Relaxed structures: Si0.8125Ge0.1875/Si0.03125Ge0.96875 on Si0.28125Ge0.71875(001)

Each layer is strained to the substrate's lattice, and an alloy is one quasirandom cell.

Bulk Si0.8125Ge0.1875, strained in its (001) plane (6 Ge and 26 Si atoms), relaxed in r2SCAN+rVV10:
32
Lattice="7.904 0 0 0 7.904 0 0 0 10.7563" pbc="T T T"
Si 3.975 3.961 0.692
Si 7.879 3.959 0.652
Si 0.023 7.898 0.652
Si 3.928 7.897 0.692
Si 1.969 -0.001 2.027
Ge 1.969 3.952 2.027
Si 5.934 3.981 2.013
Ge 5.934 7.874 2.013
Si 1.973 1.952 3.387
Ge 5.931 2.002 3.389
Si 5.931 5.904 3.387
Si 1.973 5.951 3.385
Si 0.026 1.975 4.736
Si 3.927 1.975 4.738
Si 3.955 5.927 4.712
Si 7.902 5.927 4.709
Si 0.006 3.959 6.044
Si 7.901 7.896 6.044
Si 3.948 3.959 6.056
Si 3.955 7.896 6.056
Si 5.936 -0.001 7.384
Si 1.969 3.981 7.37
Si 5.937 3.952 7.384
Si 1.969 7.876 7.37
Ge 1.95 1.98 8.715
Si 5.954 1.972 8.715
Si 1.95 5.925 8.714
Si 5.953 5.932 8.714
Ge 3.979 1.976 10.096
Si 7.879 1.976 10.093
Si 0.002 5.929 10.067
Ge 3.948 5.929 10.068

Bulk Si0.03125Ge0.96875, strained in its (001) plane (Si0.03125Ge0.96875), relaxed in r2SCAN+rVV10:
{"group": "P-4m2", "cell": {"a": 7.904, "c": 11.362}, "sites": [["Ge", "1a", 0, 0, 0], ["Ge", "1c", 0.5, 0.5, 0.5], ["Ge", "1d", 0, 0, 0.5], ["Ge", "2g", 0, 0.5, 0.5001], ["Ge", "2g", 0, 0.5, 0.9999], ["Ge", "4j", 0, 0.25, 0.8749], ["Ge", "4j", 0, 0.2507, 0.3746], ["Ge", "4k", 0.2501, 0.5, 0.625], ["Ge", "4k", 0.2534, 0.5, 0.1231], ["Ge", "8l", 0.2505, 0.2506, 0.2495], ["Si", "1b", 0.5, 0.5, 0]]}

A superlattice of the two layers (55 Ge and 41 Si atoms), relaxed in r2SCAN:
96
Lattice="7.904 0 0 0 7.904 0 0 0 33.1782" pbc="T T T"
Si 3.971 3.957 0.667
Si 7.885 3.957 0.68
Si 0.03 7.901 0.682
Si 3.923 7.901 0.679
Si 1.979 -0.001 2.037
Ge 1.98 3.952 2.033
Si 5.923 3.976 2.006
Ge 5.926 7.879 2.009
Si 1.978 1.953 3.393
Ge 5.926 2.003 3.391
Si 5.926 5.903 3.38
Si 1.978 5.951 3.39
Si 0.025 1.976 4.734
Si 3.927 1.976 4.745
Si 3.957 5.927 4.716
Si 7.9 5.927 4.704
Si 0.004 3.959 6.042
Si 7.9 7.896 6.042
Si 3.949 3.959 6.059
Si 3.956 7.896 6.059
Si 5.937 -0.001 7.384
Si 1.968 3.981 7.368
Si 5.937 3.952 7.384
Si 1.968 7.876 7.368
Ge 1.95 1.981 8.713
Si 5.954 1.972 8.713
Si 1.95 5.924 8.711
Si 5.953 5.932 8.711
Ge 3.98 1.978 10.097
Si 7.878 1.977 10.09
Si 0.002 5.928 10.062
Ge 3.948 5.927 10.066
Si 7.878 3.96 11.403
Si 0.023 7.897 11.4
Si 3.928 7.896 11.446
Si 3.976 3.962 11.453
Ge 1.963 3.952 12.782
Si 5.939 3.984 12.77
Si 1.966 7.903 12.775
Ge 5.937 7.872 12.762
Si 1.965 1.947 14.136
Ge 5.938 1.998 14.138
Si 5.939 5.908 14.146
Si 1.965 5.956 14.136
Si 3.949 5.928 15.444
Si 0.025 1.952 15.495
Si 3.926 1.974 15.463
Si 0.003 5.951 15.476
Ge 0.011 3.955 16.831
Ge 3.941 3.955 16.823
Si 0 7.901 16.83
Ge 3.952 7.9 16.823
Ge 5.955 0 18.229
Ge 5.927 3.951 18.247
Ge 1.949 7.899 18.231
Ge 1.977 3.957 18.266
Ge 1.973 1.968 19.669
Ge 5.931 1.971 19.667
Ge 1.973 5.935 19.677
Ge 5.931 5.932 19.667
Ge 0 1.976 21.098
Ge 3.952 1.972 21.094
Ge 3.954 5.932 21.096
Ge 7.902 5.928 21.1
Ge 3.953 0 22.524
Ge 7.903 0 22.523
Ge -0.001 3.951 22.522
Ge 3.953 3.952 22.525
Ge 1.976 0 23.946
Ge 5.929 0 23.948
Ge 1.971 3.952 23.952
Ge 5.933 3.952 23.954
Ge 1.97 1.972 25.376
Ge 5.934 1.972 25.377
Ge 1.97 5.932 25.376
Ge 5.934 5.932 25.377
Ge 0 1.948 26.817
Ge 3.953 1.976 26.792
Ge 3.952 5.928 26.792
Ge 0 5.956 26.818
Si 0.001 0.001 28.216
Ge 3.951 0.001 28.215
Ge 3.954 3.951 28.216
Ge 7.902 3.951 28.216
Ge 1.948 0.002 29.617
Ge 5.956 0.001 29.612
Ge 1.975 3.95 29.635
Ge 5.929 3.952 29.646
Ge 1.972 5.929 31.048
Ge 1.972 1.976 31.058
Ge 5.932 1.965 31.059
Ge 5.932 5.94 31.057
Ge 0 1.976 32.496
Ge 3.952 1.969 32.486
Ge 0.006 5.929 32.488
Ge 3.946 5.936 32.478
